Relaxed structures from a DFT study of interstitial Ge at the 90° Shockley partial in Ge (Fd-3m)

They can include metastable forms and reference structures, such as a clean host or a free molecule. Learned potentials proposed many of the starting structures, and made any amorphous part.

The defect in the dipole's cell (Ge577, charge +1), relaxed in r2SCAN:
577
Lattice="19.6782 -19.7375 0.0104 21.9969 19.7375 -0.0297 0 0 16.0607" pbc="T T T"
Ge 20.524 -16.854 0.035
Ge 22.803 -16.017 0.026
Ge 15.741 -13.561 0.024
Ge 22.702 -13.558 0.016
Ge 18.059 -12.735 0.023
Ge 24.981 -12.694 0.009
Ge 11.004 -10.288 0.027
Ge 18.021 -10.267 0.014
Ge 24.948 -10.25 0.002
Ge 20.342 -9.45 0.008
Ge 20.369 -6.987 0.006
Ge 15.727 -6.16 0.004
Ge 22.692 -6.165 -0.002
Ge 29.573 -6.194 0.006
Ge 8.612 -6.147 0.013
Ge 36.325 -3.793 0.001
Ge 8.529 -3.671 0.004
Ge 15.828 -3.69 0.002
Ge 22.796 -3.702 -0.004
Ge 29.606 -3.749 0.011
Ge 3.836 -2.883 0.032
Ge 18.198 -2.879 -0.003
Ge 18.517 -0.425 0.005
Ge 38.362 -0.433 0.001
Ge 7.678 2.914 -0.001
Ge 21.15 2.872 -0.006
Ge 14.36 3.018 0.013
Ge 30.622 3.58 0.019
Ge 23.498 3.7 -0.011
Ge 37.838 3.71 0.013
Ge 16.661 3.766 -0.003
Ge 30.651 6.085 0.007
Ge 16.722 6.203 -0.001
Ge 23.611 6.163 -0.006
Ge 32.993 6.949 0.008
Ge 19.025 7.014 -0.009
Ge 25.953 6.969 -0.006
Ge 25.984 9.44 -0.003
Ge 19.044 9.466 -0.005
Ge 14.459 10.255 0.013
Ge 21.353 10.278 -0.005
Ge 28.317 10.255 0.006
Ge 14.431 12.688 0.043
Ge 21.317 12.735 0
Ge 28.291 12.734 -0.002
Ge 16.72 13.51 -0.007
Ge 23.624 13.558 -0.004
Ge 23.528 16.019 0.001
Ge 18.9 16.833 0.005
Ge 31.916 -2.984 0.139
Ge 3.526 -0.416 0.107
Ge 1.176 0.419 0.076
Ge 7.954 0.445 0.079
Ge 36.065 0.393 0.135
Ge 35.534 2.826 0.06
Ge 13.925 0.641 0.273
Ge 32.47 -0.64 0.67
Ge 11.607 0.646 1.306
Ge 34.742 -0.641 1.844
Ge 11.046 2.998 1.841
Ge 12.196 -6.084 1.947
Ge 12.232 -3.58 1.878
Ge 28.769 -0.45 1.925
Ge 24.329 0.405 1.925
Ge 8.72 7.063 1.936
Ge 17.056 -16.858 2.037
Ge 19.35 -16.016 2.038
Ge 19.238 -13.558 2.027
Ge 26.128 -13.529 2.001
Ge 14.504 -12.795 2.028
Ge 21.54 -12.733 2.019
Ge 14.5 -10.298 2.016
Ge 21.501 -10.275 2.012
Ge 28.375 -10.253 1.977
Ge 16.837 -9.464 2.023
Ge 30.689 -9.502 1.994
Ge 9.835 -9.432 2.034
Ge 23.804 -9.442 2.01
Ge 30.677 -7.085 1.997
Ge 16.87 -6.984 2.023
Ge 23.827 -6.989 2.005
Ge 9.842 -6.925 2.019
Ge 19.213 -6.171 2.014
Ge 26.136 -6.172 1.993
Ge 5.037 -3.695 2.044
Ge 19.318 -3.702 2.016
Ge 26.224 -3.718 1.992
Ge 35.211 -3.027 2.029
Ge 21.664 -2.875 1.999
Ge 28.535 -2.914 2.021
Ge 14.675 -2.817 1.987
Ge 21.958 -0.419 1.982
Ge 17.488 0.424 2.034
Ge 39.395 0.415 2.025
Ge 4.277 2.883 2.026
Ge 17.718 2.882 2.01
Ge 24.654 2.858 1.984
Ge 34.165 3.542 2.026
Ge 27.048 3.642 1.976
Ge 20.037 3.709 2.002
Ge 6.52 3.766 1.986
Ge 13.275 3.895 1.994
Ge 27.128 6.124 1.991
Ge 34.155 6.061 2.009
Ge 20.145 6.169 2.002
Ge 13.301 6.3 2.006
Ge 29.489 6.921 2.029
Ge 15.611 7.032 2.007
Ge 22.467 6.992 2.001
Ge 29.506 9.425 2.013
Ge 15.612 9.459 2.016
Ge 22.5 9.455 2.006
Ge 17.904 10.281 2.008
Ge 24.823 10.274 2.003
Ge 17.865 12.725 2.013
Ge 24.797 12.742 2.008
Ge 20.154 13.553 2.008
Ge 27.119 13.574 2.008
Ge 20.053 16.005 2.01
Ge 22.336 16.842 2.007
Ge 22.039 19.307 2.03
Ge 32.966 -6.296 2.088
Ge 32.949 -3.877 2.138
Ge 7.36 -2.832 2.051
Ge 15.177 -0.386 2.083
Ge 4.69 0.432 2.11
Ge 31.7 2.763 2.098
Ge 7.098 -0.36 2.209
Ge 31.056 0.357 2.353
Ge 11.743 -0.36 3.609
Ge 11.13 -2.768 3.913
Ge 27.65 0.374 3.92
Ge 35.756 0.356 3.872
Ge 9.895 3.849 3.864
Ge 9.875 6.271 3.92
Ge 20.521 -16.854 4.043
Ge 22.8 -16.015 4.039
Ge 15.727 -13.585 4.028
Ge 22.692 -13.562 4.027
Ge 18.048 -12.752 4.029
Ge 24.979 -12.733 4.018
Ge 11.003 -10.3 4.035
Ge 18.018 -10.284 4.024
Ge 24.935 -10.289 4.012
Ge 20.338 -9.463 4.019
Ge 27.227 -9.473 3.992
Ge 13.332 -9.429 4.014
Ge 20.368 -7 4.016
Ge 27.223 -7.046 3.999
Ge 13.348 -6.925 3.989
Ge 29.533 -6.318 3.997
Ge 22.686 -6.17 4.009
Ge 8.683 -6.06 4.039
Ge 15.709 -6.132 4.028
Ge 29.554 -3.914 4.002
Ge 22.786 -3.711 4.002
Ge 15.784 -3.649 4.034
Ge 8.672 -3.539 4.031
Ge 3.804 -2.893 4.042
Ge 18.177 -2.864 4.025
Ge 25.103 -2.888 3.99
Ge 25.336 -0.43 3.972
Ge 38.173 -0.438 3.96
Ge 1.157 0.419 4.042
Ge 20.864 0.417 4.025
Ge 28.154 2.807 4.023
Ge 35.486 2.825 3.996
Ge 14.296 2.907 3.98
Ge 21.161 2.874 4.007
Ge 7.63 3.011 4.019
Ge 16.607 3.711 4.014
Ge 23.509 3.696 3.993
Ge 37.812 3.683 3.999
Ge 16.699 6.166 4.016
Ge 23.622 6.164 4.003
Ge 32.992 6.931 4.021
Ge 19.008 6.985 4.011
Ge 25.967 6.976 3.998
Ge 12.162 7.065 4.01
Ge 19.036 9.439 4.014
Ge 12.152 9.482 4.013
Ge 26.003 9.456 4.005
Ge 14.467 10.232 4.032
Ge 21.341 10.268 4.014
Ge 28.341 10.29 4.014
Ge 21.306 12.727 4.017
Ge 28.34 12.787 4.01
Ge 16.714 13.52 4.03
Ge 23.61 13.549 4.013
Ge 23.505 16.007 4.014
Ge 18.89 16.844 4.013
Ge 36.32 -3.775 4.061
Ge 31.785 -3.02 4.142
Ge 3.484 -0.427 4.054
Ge 18.495 -0.409 4.082
Ge 14.036 0.444 4.063
Ge 30.594 3.584 4.124
Ge 30.639 6.085 4.071
Ge 14.447 12.651 4.06
Ge 8.061 0.624 4.309
Ge 31.205 -0.664 4.611
Ge 10.368 0.636 5.348
Ge 28.912 -0.663 5.719
Ge 10.928 2.979 5.873
Ge 17.024 -16.866 6.04
Ge 19.327 -16.033 6.044
Ge 19.223 -13.571 6.04
Ge 26.124 -13.516 6.039
Ge 14.551 -12.743 6.034
Ge 21.528 -12.748 6.035
Ge 14.524 -10.265 6.018
Ge 21.486 -10.289 6.03
Ge 28.38 -10.268 5.994
Ge 9.838 -9.451 6.048
Ge 23.789 -9.465 6.019
Ge 30.68 -9.473 6.027
Ge 16.857 -9.449 6.029
Ge 30.668 -7.055 6.029
Ge 16.886 -6.979 6.023
Ge 23.804 -7.016 6.017
Ge 9.844 -6.944 6.043
Ge 19.226 -6.169 6.022
Ge 26.107 -6.214 6.005
Ge 12.19 -6.094 6.014
Ge 26.155 -3.776 5.999
Ge 5.02 -3.716 6.037
Ge 19.334 -3.706 6.02
Ge 12.22 -3.591 5.988
Ge 28.455 -3.039 5.975
Ge 21.679 -2.876 6.014
Ge 35.144 -2.912 6.037
Ge 7.322 -2.827 6.027
Ge 21.974 -0.422 6.025
Ge 34.866 -0.443 5.95
Ge 24.305 0.42 6
Ge 39.338 0.404 5.976
Ge 4.279 2.895 6.035
Ge 17.705 2.874 6.025
Ge 24.627 2.873 6.012
Ge 13.237 3.741 5.997
Ge 20.035 3.699 6.015
Ge 26.998 3.681 6.006
Ge 34.302 3.672 6.026
Ge 6.528 3.787 6.046
Ge 34.226 6.144 6.021
Ge 13.269 6.186 6.004
Ge 20.143 6.162 6.019
Ge 27.11 6.151 6.018
Ge 8.733 7.039 5.954
Ge 15.575 6.988 6.025
Ge 22.469 6.981 6.013
Ge 29.464 6.961 6.048
Ge 15.593 9.428 6.041
Ge 22.5 9.445 6.017
Ge 29.497 9.448 6.031
Ge 17.892 10.252 6.023
Ge 24.823 10.261 6.016
Ge 17.861 12.697 6.026
Ge 24.792 12.729 6.016
Ge 20.145 13.555 6.021
Ge 27.111 13.555 6.017
Ge 20.049 16.015 6.024
Ge 22.336 16.847 6.022
Ge 22.033 19.315 6.008
Ge 32.97 -6.285 6.063
Ge 32.934 -3.869 6.101
Ge 14.63 -2.816 6.068
Ge 6.813 -0.389 6.136
Ge 4.514 0.428 6.079
Ge 17.317 0.429 6.093
Ge 31.972 2.809 6.101
Ge 14.893 -0.348 6.203
Ge 32.556 0.39 6.291
Ge 10.233 -0.393 7.625
Ge 27.93 0.331 7.819
Ge 10.853 -2.807 7.921
Ge 25.506 -0.438 7.94
Ge 36.018 0.417 7.889
Ge 9.894 3.838 7.913
Ge 22.795 -16.023 8.049
Ge 15.739 -13.557 8.048
Ge 22.693 -13.566 8.042
Ge 18.058 -12.735 8.05
Ge 24.971 -12.705 8.037
Ge 18.02 -10.268 8.043
Ge 24.934 -10.266 8.031
Ge 13.343 -9.458 8.029
Ge 20.341 -9.451 8.038
Ge 27.233 -9.458 8.002
Ge 13.374 -6.969 8.005
Ge 20.369 -6.988 8.036
Ge 27.236 -7.026 8.014
Ge 15.728 -6.162 8.033
Ge 22.692 -6.166 8.028
Ge 29.537 -6.246 8.031
Ge 8.613 -6.149 8.046
Ge 29.531 -3.82 8.019
Ge 36.291 -3.773 8.027
Ge 8.53 -3.672 8.036
Ge 15.83 -3.691 8.033
Ge 22.795 -3.703 8.027
Ge 18.201 -2.88 8.028
Ge 25.125 -2.883 8.012
Ge 18.518 -0.426 8.037
Ge 38.31 -0.445 8.015
Ge 20.851 0.417 8.014
Ge 28.197 2.799 7.968
Ge 35.535 2.837 8.024
Ge 7.678 2.914 8.03
Ge 21.151 2.871 8.027
Ge 14.361 3.019 8.046
Ge 30.604 3.58 8.038
Ge 23.498 3.699 8.023
Ge 37.838 3.717 8.024
Ge 16.662 3.766 8.031
Ge 30.649 6.081 8.036
Ge 16.722 6.203 8.034
Ge 23.611 6.162 8.027
Ge 9.866 6.26 7.964
Ge 33.003 6.917 8.037
Ge 12.165 7.035 8.005
Ge 19.026 7.011 8.028
Ge 25.953 6.969 8.029
Ge 25.984 9.44 8.03
Ge 12.156 9.455 8.01
Ge 19.045 9.462 8.035
Ge 14.455 10.256 8.045
Ge 21.352 10.279 8.024
Ge 28.317 10.254 8.042
Ge 21.316 12.738 8.025
Ge 28.292 12.733 8.032
Ge 16.705 13.523 8.021
Ge 23.622 13.56 8.025
Ge 23.526 16.022 8.026
Ge 18.878 16.828 8.03
Ge 20.515 -16.858 8.051
Ge 11.009 -10.308 8.058
Ge 31.817 -3.08 8.11
Ge 3.833 -2.882 8.058
Ge 3.507 -0.417 8.121
Ge 1.146 0.414 8.073
Ge 7.956 0.446 8.109
Ge 14.421 12.689 8.074
Ge 13.925 0.641 8.305
Ge 32.29 -0.736 8.452
Ge 11.607 0.648 9.338
Ge 34.526 -0.64 9.455
Ge 12.232 -3.582 9.909
Ge 11.046 3 9.873
Ge 17.065 -16.843 10.046
Ge 26.125 -13.531 10.03
Ge 21.542 -12.733 10.048
Ge 14.501 -10.297 10.045
Ge 21.5 -10.275 10.043
Ge 28.372 -10.255 10.008
Ge 30.687 -9.501 10.026
Ge 23.802 -9.445 10.04
Ge 30.67 -7.084 10.028
Ge 23.823 -6.993 10.037
Ge 9.844 -6.933 10.049
Ge 19.215 -6.171 10.045
Ge 26.131 -6.183 10.025
Ge 12.196 -6.087 9.978
Ge 19.322 -3.702 10.048
Ge 26.215 -3.73 10.025
Ge 21.669 -2.876 10.032
Ge 28.526 -2.943 10.048
Ge 35.149 -2.946 10.02
Ge 14.675 -2.819 10.018
Ge 28.766 -0.485 9.957
Ge 21.965 -0.42 10.014
Ge 24.339 0.402 9.957
Ge 39.391 0.432 10.013
Ge 17.719 2.881 10.042
Ge 24.658 2.856 10.017
Ge 27.053 3.636 10.007
Ge 20.039 3.706 10.036
Ge 6.515 3.764 10.014
Ge 13.275 3.898 10.026
Ge 34.174 6.031 10.048
Ge 27.131 6.119 10.023
Ge 20.146 6.166 10.035
Ge 13.3 6.304 10.038
Ge 15.609 7.039 10.04
Ge 22.466 6.993 10.032
Ge 8.718 7.062 9.967
Ge 29.509 9.417 10.046
Ge 15.609 9.468 10.05
Ge 22.501 9.456 10.035
Ge 17.899 10.294 10.04
Ge 24.823 10.276 10.034
Ge 17.855 12.744 10.041
Ge 24.796 12.745 10.036
Ge 20.152 13.552 10.033
Ge 27.117 13.576 10.038
Ge 20.056 16.003 10.027
Ge 22.335 16.846 10.03
Ge 22.033 19.312 10.039
Ge 19.359 -16.012 10.061
Ge 19.24 -13.553 10.055
Ge 14.512 -12.795 10.058
Ge 16.841 -9.464 10.053
Ge 9.839 -9.444 10.063
Ge 16.871 -6.983 10.053
Ge 32.953 -6.273 10.112
Ge 32.907 -3.849 10.145
Ge 5.036 -3.692 10.072
Ge 7.358 -2.83 10.079
Ge 15.176 -0.387 10.114
Ge 4.677 0.431 10.129
Ge 17.488 0.423 10.065
Ge 31.706 2.737 10.101
Ge 4.27 2.883 10.052
Ge 34.203 3.474 10.054
Ge 29.495 6.91 10.064
Ge 7.09 -0.359 10.234
Ge 31.075 0.308 10.336
Ge 33.906 0.72 11.365
Ge 11.742 -0.36 11.639
Ge 11.13 -2.768 11.943
Ge 9.893 3.853 11.894
Ge 24.981 -12.732 12.048
Ge 24.937 -10.287 12.044
Ge 27.23 -9.47 12.024
Ge 13.333 -9.433 12.045
Ge 20.374 -6.992 12.048
Ge 27.227 -7.043 12.032
Ge 13.348 -6.928 12.02
Ge 29.538 -6.311 12.033
Ge 22.691 -6.167 12.043
Ge 29.559 -3.907 12.042
Ge 22.793 -3.709 12.038
Ge 25.113 -2.889 12.028
Ge 38.365 -0.458 12.03
Ge 25.347 -0.433 12.006
Ge 27.666 0.364 11.953
Ge 14.295 2.907 12.01
Ge 21.164 2.872 12.039
Ge 7.627 3.015 12.049
Ge 16.606 3.712 12.043
Ge 23.513 3.696 12.024
Ge 37.891 3.726 12.028
Ge 16.699 6.167 12.045
Ge 23.623 6.165 12.033
Ge 9.876 6.277 11.951
Ge 19.007 6.989 12.039
Ge 25.969 6.975 12.026
Ge 12.164 7.074 12.042
Ge 19.034 9.444 12.04
Ge 12.154 9.494 12.046
Ge 26.003 9.456 12.034
Ge 21.34 10.27 12.042
Ge 28.342 10.289 12.043
Ge 21.306 12.729 12.043
Ge 28.339 12.786 12.039
Ge 16.704 13.58 12.045
Ge 23.61 13.552 12.041
Ge 23.504 16.011 12.04
Ge 18.917 16.821 12.045
Ge 20.519 -16.852 12.075
Ge 22.799 -16.013 12.069
Ge 15.753 -13.551 12.06
Ge 22.693 -13.561 12.058
Ge 18.071 -12.733 12.064
Ge 11.007 -10.313 12.065
Ge 18.029 -10.269 12.057
Ge 20.348 -9.454 12.051
Ge 8.683 -6.061 12.066
Ge 15.709 -6.133 12.058
Ge 15.784 -3.651 12.065
Ge 36.302 -3.691 12.06
Ge 8.671 -3.539 12.059
Ge 3.803 -2.89 12.07
Ge 18.177 -2.865 12.056
Ge 3.481 -0.424 12.078
Ge 18.496 -0.411 12.112
Ge 1.153 0.421 12.063
Ge 14.035 0.445 12.093
Ge 20.866 0.416 12.054
Ge 28.167 2.796 12.05
Ge 35.568 2.879 12.148
Ge 30.651 6.058 12.102
Ge 33.004 6.912 12.056
Ge 14.466 10.26 12.062
Ge 14.443 12.688 12.089
Ge 31.791 -3.009 12.187
Ge 30.62 3.544 12.154
Ge 36.111 0.442 12.32
Ge 8.055 0.626 12.336
Ge 31.255 -0.649 12.696
Ge 10.364 0.637 13.375
Ge 28.924 -0.648 13.769
Ge 10.926 2.979 13.902
Ge 28.387 -10.257 14.027
Ge 26.117 -6.207 14.04
Ge 12.19 -6.094 14.043
Ge 26.176 -3.769 14.039
Ge 12.218 -3.591 14.017
Ge 28.48 -3.023 14.024
Ge 21.679 -2.875 14.045
Ge 24.306 0.42 14.028
Ge 39.436 0.422 14.048
Ge 24.634 2.873 14.042
Ge 13.236 3.742 14.026
Ge 20.035 3.699 14.042
Ge 27.009 3.678 14.034
Ge 27.113 6.149 14.044
Ge 13.27 6.188 14.033
Ge 20.143 6.163 14.046
Ge 8.737 7.047 13.986
Ge 22.468 6.982 14.041
Ge 22.5 9.446 14.046
Ge 17.89 10.268 14.042
Ge 24.823 10.262 14.044
Ge 17.857 12.719 14.037
Ge 24.791 12.73 14.045
Ge 27.11 13.557 14.046
Ge 17.046 -16.858 14.088
Ge 19.345 -16.023 14.087
Ge 19.235 -13.562 14.077
Ge 26.127 -13.511 14.07
Ge 14.561 -12.739 14.07
Ge 21.538 -12.74 14.069
Ge 14.527 -10.261 14.051
Ge 21.493 -10.282 14.062
Ge 23.796 -9.458 14.051
Ge 30.688 -9.457 14.061
Ge 9.837 -9.449 14.072
Ge 16.86 -9.446 14.061
Ge 16.886 -6.976 14.055
Ge 23.812 -7.009 14.051
Ge 30.682 -7.034 14.065
Ge 9.843 -6.943 14.069
Ge 19.227 -6.168 14.054
Ge 32.981 -6.248 14.107
Ge 5.018 -3.713 14.066
Ge 19.334 -3.705 14.051
Ge 35.181 -2.892 14.091
Ge 7.32 -2.826 14.056
Ge 14.629 -2.817 14.097
Ge 21.975 -0.421 14.055
Ge 4.508 0.429 14.11
Ge 17.317 0.428 14.121
Ge 4.277 2.898 14.067
Ge 17.705 2.874 14.053
Ge 34.309 3.691 14.122
Ge 6.527 3.791 14.077
Ge 34.233 6.16 14.076
Ge 15.575 6.994 14.052
Ge 29.469 6.951 14.073
Ge 15.593 9.436 14.065
Ge 29.499 9.442 14.057
Ge 20.152 13.549 14.054
Ge 20.064 16.005 14.062
Ge 22.349 16.848 14.056
Ge 22.096 19.321 14.07
Ge 32.957 -3.821 14.156
Ge 6.809 -0.387 14.165
Ge 34.989 -0.422 14.235
Ge 14.892 -0.348 14.232
Ge 31.999 2.786 14.151
Ge 32.653 0.382 14.441
Ge 10.231 -0.393 15.653
Ge 10.852 -2.806 15.95
Ge 27.921 0.344 15.852
Ge 9.894 3.839 15.942
Ge 27.25 -9.434 16.034
Ge 13.374 -6.966 16.035
Ge 27.266 -6.994 16.047
Ge 25.127 -2.879 16.042
Ge 25.501 -0.433 15.971
Ge 20.849 0.419 16.042
Ge 28.206 2.809 16.003
Ge 9.868 6.261 15.994
Ge 12.167 7.035 16.035
Ge 12.159 9.456 16.04
Ge 13.343 -9.454 16.061
